Crystal record: AgTlVF6 (F-43m)

The formula and the starting structure were drawn at random, so another structure may well be more stable.

r2SCAN: meta-GGA DFT (VASP), gave the structure
PBEsol: plane-wave DFT (VASP), relaxed for itself
PET-OMat-S: machine-learned potential, relaxed for itself

Computing times, on virtual CPUs of a shared Intel Xeon server
Method | k-points | One run
r2SCAN (VASP) | 6×6×6 | not given
r2SCAN (GPAW) | 6×6×6 | 2.8 min on 8 CPUs
PBEsol (VASP) | 6×6×6 | not given
PET-OMat-S | n/a | under 1 s on 1 CPU
One run is the wall time to compute the 9-atom cell from scratch, at fixed geometry with those k-points, plus any analysis of its bands, orbitals and charges, which differs between methods.

r2SCAN often misses the gap of magnetic compounds like this one. Bulk AgTlVF6 was computed with parallel spins. At its relaxed geometry under PBEsol, one antiparallel start ends within 15 meV per magnetic atom, so the true order is left open. The k-mesh alone can make changes of about 3% in the density of states, so its trend here is hardly resolved. A review of the runs doubts the density of states, as the average over energy may be far from the value at the Fermi level itself, and can even change the other way.

Formation energy (eV/atom): r2SCAN gives −2.457, PBEsol gives −2.192
Spin moment per atom (μB): r2SCAN gives 0.11, PBEsol gives 0.11
Volume per atom (Å³): r2SCAN gives 17.12, PBEsol gives 16.89, PET-OMat-S gives 18.27
Bulk modulus (GPa): PET-OMat-S gives 36

It has no band gap in r2SCAN, and the states at the Fermi level are mainly V d.

At 0 K, PET-OMat-S finds no imaginary vibration in a supercell of 72 atoms.

The crystal is cubic (F-43m). Its primitive cell in JSON:
{"lattice_angstrom": [[-3.0087, -5.2112, 0.0], [3.0087, -5.2112, 0.0], [0.0, -3.4741, 4.9132]], "species": ["F", "F", "F", "F", "F", "F", "V", "Ag", "Tl"], "fractional": [[0.0319, 0.0319, 0.4681], [0.4681, 0.0319, 0.4681], [0.4681, 0.0319, 0.0319], [0.0319, 0.4681, 0.0319], [0.4681, 0.4681, 0.0319], [0.0319, 0.4681, 0.4681], [0.25, 0.25, 0.25], [0.75, 0.75, 0.75], [0.5, 0.5, 0.5]]}